Relaxed point defects in ZnO (Fm-3m)

Each is one defect in a periodic cell, named by the atoms that it adds and removes. Nearby atoms may have rearranged, and its site needn't be the most stable one. Unless it was free, the lattice is the bulk crystal's, which may come from another functional.

One interstitial Si atom (O36SiZn36, charge +4), loosely relaxed in r2SCAN:
73
Lattice="0 -4.2675 8.5349 8.5349 0 4.2675 -4.2675 8.5349 0" pbc="T T T"
O -2.095 4.226 0.035
Zn -0.332 2.461 1.788
Zn -1.787 8.204 1.76
Zn -2.224 4.308 2.147
Zn 2.138 4.315 2.149
Zn 0.092 6.38 2.147
O 0.031 4.326 2.164
O -2.18 6.352 2.157
O 0.12 0.129 2.28
O 2.016 2.009 2.252
Si 1.086 1.066 3.219
O 2.029 0.119 4.158
O 0.147 2.029 4.157
O 4.31 2.112 4.223
Zn 6.353 2.116 4.172
O -2.097 4.193 4.23
Zn -0.006 4.348 4.25
Zn -2.143 6.366 4.24
O -0.039 6.491 4.241
Zn 4.294 0.027 4.256
O 6.473 0.036 4.307
O 2.104 4.389 4.256
Zn 4.327 4.364 4.271
O 4.322 6.45 4.307
Zn 2.141 6.473 4.274
Zn -0.373 -0.363 4.574
Zn 2.467 2.525 4.637
O 2.106 -2.094 6.308
Zn -2.127 4.255 6.331
O 0.013 4.265 6.323
Zn 0.012 -2.228 6.413
Zn 4.221 -2.09 6.355
O 0.011 0.036 6.433
Zn 2.102 0.009 6.426
O 4.176 0.025 6.362
Zn 6.313 0.015 6.393
O -2.097 2.082 6.353
Zn 0.002 2.145 6.404
O 6.34 2.1 6.435
O 4.208 4.215 6.358
Zn 4.253 6.379 6.402
O 2.142 6.481 6.416
O 2.076 2.109 6.487
Zn 4.286 2.116 6.495
Zn 2.119 4.393 6.459
Zn 2.119 -2.128 8.443
Zn -2.125 2.075 8.436
O -2.145 4.3 8.423
Zn 0.051 4.272 8.418
O 0.032 -2.172 8.463
Zn 6.278 -2.189 8.526
O 4.19 -2.148 8.537
Zn 4.195 -0.01 8.542
O 6.288 0.011 8.502
Zn 0.015 0.09 8.48
Zn 6.348 2.115 8.54
Zn 4.252 4.228 8.534
Zn -4.25 4.26 8.479
O 2.119 4.279 8.522
O 4.288 6.311 8.478
O 2.093 -0.041 8.603
Zn 2.132 2.147 8.569
O 4.229 2.111 8.56
O -0.041 2.186 8.578
O 6.441 -2.1 10.611
O 4.287 4.238 10.63
O 4.344 -4.218 10.686
Zn 4.273 -2.139 10.654
O 4.22 -0.037 10.719
Zn 6.307 -0.01 10.72
Zn 4.257 2.14 10.658
O 2.159 2.171 10.686
Zn 2.168 4.267 10.652

One interstitial Si atom (O36SiZn36), loosely relaxed in r2SCAN:
73
Lattice="0 -4.2675 8.5349 8.5349 0 4.2675 -4.2675 8.5349 0" pbc="T T T"
Zn 0.008 0.045 0.02
O -2.121 4.257 0.029
Zn -0.531 2.64 1.604
Zn 2.407 -0.248 2.106
O -0.021 4.454 2.145
Zn 0.07 6.428 2.143
Zn -2.279 4.359 2.181
Zn 2.13 4.376 2.176
O -2.155 6.348 2.154
O -0.302 -0.164 2.299
O 2.307 2.447 2.265
Si 0.886 1.277 2.457
O 0.304 1.88 4.086
Zn 6.306 2.102 4.093
Zn 0.046 4.271 4.226
Zn 4.277 -0.025 4.328
O 6.415 0.025 4.268
O 4.3 2.131 4.296
O -2.067 4.206 4.26
O 2.147 4.314 4.332
Zn 4.255 4.293 4.266
Zn -2.076 6.389 4.31
O 0.041 6.404 4.285
Zn 2.15 6.43 4.32
O 4.283 6.441 4.289
Zn -0.004 -0.164 4.404
Zn 2.301 2.143 4.44
O 2.242 -0.099 4.55
Zn 0.016 -2.192 6.286
O -2.077 2.127 6.343
O 0.016 4.185 6.315
O 2.172 -2.213 6.424
Zn 6.303 0.037 6.443
O -0.031 0.075 6.397
Zn 0.03 2.137 6.384
Zn -2.123 4.239 6.362
Zn 2.109 4.296 6.421
O 4.215 4.321 6.414
Zn -0.022 6.384 6.409
O 2.056 6.371 6.44
Zn 4.227 6.401 6.412
Zn 2.165 -0.059 6.505
O 4.305 -0.004 6.49
Zn 4.21 2.133 6.457
O 2.149 2.162 6.473
O 6.197 2.207 6.46
O -0.088 -2.095 8.196
Zn 0.016 0.124 8.423
O -2.139 4.231 8.416
O 4.193 -2.163 8.536
Zn 6.347 -2.129 8.509
O 2.096 -0.009 8.531
Zn -2.146 2.129 8.498
Zn 6.383 2.093 8.526
O -0.014 2.181 8.532
Zn 4.249 4.225 8.543
Zn 0 4.281 8.476
O 2.107 4.275 8.538
Zn 2.064 -2.167 8.561
Zn 4.247 -0.011 8.597
O 6.365 0.009 8.606
O 4.235 2.137 8.567
Zn 2.14 2.159 8.567
O 4.293 6.325 8.567
Zn 4.26 -2.136 10.644
O 6.316 -2.137 10.581
O 4.251 4.21 10.641
Zn 6.39 0.006 10.674
O 4.318 0.071 10.71
O 2.164 2.135 10.684
Zn 4.295 2.142 10.688
O 0.104 4.23 10.681
Zn 2.173 4.259 10.656
